Relaxed structures from a DFT study of PMe3 adsorbed on hydroxylated α-Al2O3(0001), with 15.3 bridging OH per nm²

They can include metastable forms and reference structures, such as a clean host or a free molecule. Learned potentials proposed many of the starting structures, and made any amorphous part.

The free adsorbate (C3H9P), relaxed in r2SCAN+rVV10:
13
C3H9P
P 0.499 0.375 -0.691
C 1.11 0.558 1.037
H 0.443 0.079 1.758
H 2.103 0.114 1.124
H 1.197 1.617 1.285
C 0.205 -1.443 -0.702
H -0.39 -1.765 0.157
H 1.161 -1.97 -0.687
H -0.315 -1.726 -1.618
C -1.235 0.946 -0.446
H -1.717 0.435 0.393
H -1.814 0.761 -1.351
H -1.245 2.02 -0.258

A slab (Al49C3H30O84P), relaxed in r2SCAN+rVV10 with the first 35 atoms held:
167
Lattice="12.5758 0 0 -6.2879 10.891 0 0 0 28" pbc="T T F"
Al 0.001 0 5
Al 8.085 1.556 5
Al 3.594 3.112 5
Al -0.897 4.668 5
Al 7.187 6.224 5
Al 2.696 7.78 5
Al -1.796 9.335 5
O 11.002 0.59 5.137
O 1.299 1.069 5.137
O 3.871 1.453 5.137
O 6.511 2.146 5.137
O 9.383 2.625 5.137
O -0.621 3.009 5.137
O 2.019 3.702 5.137
O 4.892 4.181 5.137
O 7.464 4.565 5.137
O -2.472 5.258 5.137
O 0.401 5.737 5.137
O 2.972 6.121 5.137
O 5.612 6.814 5.137
O -4.091 7.293 5.137
O -1.519 7.677 5.137
O 1.121 8.369 5.137
O 3.994 8.848 5.137
O 6.565 9.233 5.137
O -3.37 9.925 5.137
O -0.498 10.404 5.137
O 2.074 10.789 5.137
Al 5.391 1.038 6.002
Al 0.899 2.594 6.002
Al 8.984 4.149 6.002
Al 4.492 5.705 6.002
Al 0.001 7.261 6.002
Al -4.49 8.817 6.002
Al 3.594 10.373 6.002
Al 2.695 0.52 6.281
Al 10.78 2.075 6.281
Al 6.288 3.631 6.281
Al 1.798 5.186 6.281
Al -2.694 6.742 6.281
Al 5.391 8.299 6.281
Al 0.899 9.854 6.281
O 4.275 0.065 7.282
O 6.789 0.559 7.279
O 9.597 0.933 7.279
O -0.217 1.622 7.279
O 2.297 2.115 7.277
O 5.106 2.489 7.28
O 7.868 3.177 7.282
O 10.381 3.671 7.278
O 0.614 4.045 7.277
O 3.378 4.734 7.279
O 5.891 5.227 7.279
O 8.699 5.601 7.28
O -1.115 6.289 7.28
O 1.399 6.783 7.279
O 4.209 7.157 7.279
O 6.97 7.845 7.282
O -3.092 8.338 7.279
O -0.283 8.712 7.279
O 2.479 9.4 7.281
O 4.993 9.894 7.279
O -4.774 10.267 7.279
Al 0.003 0 8.151
Al 8.085 1.554 8.152
Al 3.593 3.111 8.152
Al -0.896 4.666 8.15
Al 7.188 6.222 8.152
Al 2.698 7.778 8.151
Al -1.795 9.334 8.15
Al 5.384 1.04 8.612
Al 0.897 2.593 8.612
Al 8.979 4.149 8.611
Al 4.49 5.705 8.612
Al -0.001 7.261 8.61
Al -4.494 8.819 8.613
Al 3.592 10.373 8.611
O 8.361 0.121 9.464
O 11.184 0.477 9.468
O 1.109 0.96 9.46
O 3.866 1.676 9.463
O 6.693 2.031 9.473
O 9.196 2.52 9.467
O -0.623 3.233 9.462
O 2.204 3.596 9.457
O 4.705 4.076 9.468
O 7.462 4.788 9.466
O -2.289 5.145 9.468
O 0.213 5.633 9.466
O 2.971 6.345 9.464
O 5.797 6.701 9.471
O 8.298 7.189 9.467
O -1.519 7.901 9.462
O 1.306 8.257 9.468
O 3.808 8.743 9.467
O 6.565 9.454 9.468
O -3.19 9.811 9.476
O -0.682 10.3 9.466
Al 2.69 0.521 10.4
Al 10.782 2.073 10.385
Al 6.287 3.629 10.389
Al 1.798 5.183 10.384
Al -2.694 6.741 10.379
Al 5.391 8.296 10.388
Al 0.902 9.853 10.383
Al 12.554 0.019 10.721
Al 8.064 1.578 10.723
Al 3.565 3.126 10.725
Al -0.921 4.687 10.722
Al 7.165 6.244 10.724
Al 2.674 7.797 10.722
Al -1.815 9.357 10.719
O 6.954 0.437 11.626
H 4.802 0.629 11.625
O 9.606 1.101 11.569
O -0.421 1.544 11.624
O 2.421 2.007 11.573
H 0.34 2.151 11.632
O 5.111 2.651 11.567
O 7.662 3.098 11.631
O -2.043 3.554 11.612
O 0.621 4.214 11.564
O 3.169 4.651 11.63
O 6.041 5.109 11.615
H 3.923 5.264 11.65
O 8.708 5.77 11.569
O -1.318 6.211 11.627
O 1.548 6.667 11.609
H -0.557 6.817 11.642
O 4.215 7.321 11.569
O 6.764 7.764 11.633
O -2.926 8.218 11.623
O -0.273 8.88 11.568
O 2.277 9.32 11.629
O 5.14 9.777 11.612
H 3.036 9.928 11.645
O -4.776 10.444 11.593
O -2.215 10.878 11.62
H 8.416 3.712 11.651
H 7.512 8.384 11.666
H 7.405 0.125 12.415
H -1.635 3.264 12.431
H 6.445 4.817 12.435
H 1.945 6.375 12.433
H -2.481 7.876 12.403
H 5.547 9.493 12.434
H 9.774 1.369 12.471
H 2.643 1.804 12.496
H 5.254 2.913 12.476
H 0.798 4.453 12.473
H 8.868 6.043 12.472
H 4.382 7.584 12.473
H -0.102 9.146 12.47
H -4.634 10.801 12.473
H 5.485 0.828 13.745
H -2.898 9.595 13.729
P 3.24 0.912 14.668
C 5.064 1.118 14.709
C -3.181 9.974 14.711
H 5.311 2.167 14.886
H -4.216 9.682 14.9
H 5.516 0.517 15.503
H -2.544 9.537 15.486
C 2.833 1.317 16.415
H 1.778 1.11 16.602
H 3.002 2.38 16.595
H 3.437 0.738 17.119

A slab (Al49C3H30O84P), relaxed in r2SCAN+rVV10 with the first 35 atoms held:
167
Lattice="12.5758 0 0 -6.2879 10.891 0 0 0 28" pbc="T T F"
Al 0.001 0 5
Al 8.085 1.556 5
Al 3.594 3.112 5
Al -0.897 4.668 5
Al 7.187 6.224 5
Al 2.696 7.78 5
Al -1.796 9.335 5
O 11.002 0.59 5.137
O 1.299 1.069 5.137
O 3.871 1.453 5.137
O 6.511 2.146 5.137
O 9.383 2.625 5.137
O -0.621 3.009 5.137
O 2.019 3.702 5.137
O 4.892 4.181 5.137
O 7.464 4.565 5.137
O -2.472 5.258 5.137
O 0.401 5.737 5.137
O 2.972 6.121 5.137
O 5.612 6.814 5.137
O -4.091 7.293 5.137
O -1.519 7.677 5.137
O 1.121 8.369 5.137
O 3.994 8.848 5.137
O 6.565 9.233 5.137
O -3.37 9.925 5.137
O -0.498 10.404 5.137
O 2.074 10.789 5.137
Al 5.391 1.038 6.002
Al 0.899 2.594 6.002
Al 8.984 4.149 6.002
Al 4.492 5.705 6.002
Al 0.001 7.261 6.002
Al -4.49 8.817 6.002
Al 3.594 10.373 6.002
Al 2.695 0.52 6.281
Al 10.78 2.075 6.28
Al 6.288 3.631 6.281
Al 1.798 5.186 6.281
Al -2.694 6.742 6.281
Al 5.391 8.298 6.281
Al 0.899 9.854 6.28
O 4.275 0.065 7.282
O 6.788 0.559 7.278
O 9.597 0.933 7.279
O -0.217 1.622 7.279
O 2.297 2.115 7.276
O 5.106 2.489 7.28
O 7.868 3.177 7.282
O 10.381 3.671 7.278
O 0.614 4.045 7.277
O 3.379 4.734 7.279
O 5.891 5.227 7.279
O 8.699 5.601 7.28
O -1.115 6.289 7.28
O 1.399 6.783 7.278
O 4.209 7.156 7.279
O 6.97 7.845 7.282
O -3.092 8.338 7.279
O -0.283 8.712 7.279
O 2.479 9.4 7.28
O 4.993 9.894 7.279
O -4.774 10.267 7.279
Al -0.897 4.666 8.15
Al 0.003 0 8.15
Al 8.085 1.554 8.151
Al 3.593 3.111 8.153
Al 7.187 6.222 8.152
Al 2.698 7.777 8.15
Al -1.796 9.334 8.15
Al 5.384 1.04 8.612
Al 0.897 2.594 8.611
Al 8.979 4.149 8.611
Al 4.49 5.704 8.612
Al -0.001 7.261 8.61
Al -4.494 8.819 8.613
Al 3.592 10.373 8.61
O 8.361 0.121 9.463
O 11.184 0.477 9.467
O 1.108 0.961 9.459
O 3.865 1.675 9.463
O 6.693 2.032 9.472
O 9.196 2.521 9.466
O -0.623 3.233 9.461
O 2.204 3.596 9.457
O 4.705 4.075 9.468
O 7.462 4.788 9.466
O -2.289 5.145 9.468
O 0.213 5.632 9.465
O 2.971 6.344 9.463
O 5.797 6.701 9.47
O 8.298 7.189 9.467
O -1.52 7.901 9.462
O 1.306 8.257 9.467
O 3.807 8.743 9.466
O 6.564 9.454 9.468
O -3.191 9.81 9.476
O -0.683 10.3 9.465
Al 2.689 0.521 10.399
Al 10.782 2.073 10.385
Al 6.286 3.629 10.39
Al 1.798 5.183 10.383
Al -2.694 6.741 10.379
Al 5.391 8.296 10.388
Al 0.902 9.853 10.382
Al 12.552 0.019 10.719
Al 8.064 1.578 10.723
Al 3.565 3.125 10.726
Al -0.921 4.687 10.722
Al 7.165 6.243 10.724
Al 2.673 7.797 10.721
Al -1.815 9.357 10.719
O 6.953 0.437 11.623
H 4.798 0.632 11.623
O 9.606 1.101 11.569
O -0.421 1.543 11.624
O 2.423 2.006 11.577
H 0.339 2.151 11.633
O 5.111 2.648 11.565
O 7.662 3.097 11.631
O -2.043 3.555 11.611
O 0.621 4.213 11.563
O 3.169 4.651 11.629
O 6.04 5.109 11.613
H 3.924 5.263 11.649
O 8.708 5.77 11.569
O -1.317 6.211 11.627
O 1.548 6.666 11.609
H -0.556 6.816 11.64
O 4.214 7.32 11.568
O 6.763 7.764 11.633
O -2.924 8.217 11.626
O -0.272 8.879 11.567
O 2.277 9.319 11.629
O 5.139 9.777 11.611
H 3.035 9.928 11.646
O -4.778 10.445 11.592
O -2.217 10.878 11.618
H 8.415 3.713 11.652
H 7.511 8.383 11.667
H 7.401 0.128 12.415
H -1.636 3.264 12.431
H 6.439 4.817 12.436
H 1.946 6.373 12.432
H -2.47 7.873 12.4
H 5.546 9.493 12.433
H 9.772 1.37 12.471
H 2.659 1.802 12.496
H 5.258 2.894 12.478
H 0.798 4.452 12.472
H 8.867 6.045 12.472
H 4.381 7.583 12.472
H -0.097 9.138 12.471
H -4.645 10.811 12.469
H 5.456 0.532 13.729
H -3.145 9.535 13.716
P 3.247 0.859 14.666
C 5.082 0.856 14.701
C -3.379 9.946 14.699
H 5.451 1.867 14.884
H -4.439 9.772 14.895
H 5.468 0.198 15.485
H -2.792 9.437 15.469
C 2.895 1.291 16.419
H 1.824 1.206 16.611
H 3.189 2.324 16.609
H 3.431 0.638 17.113
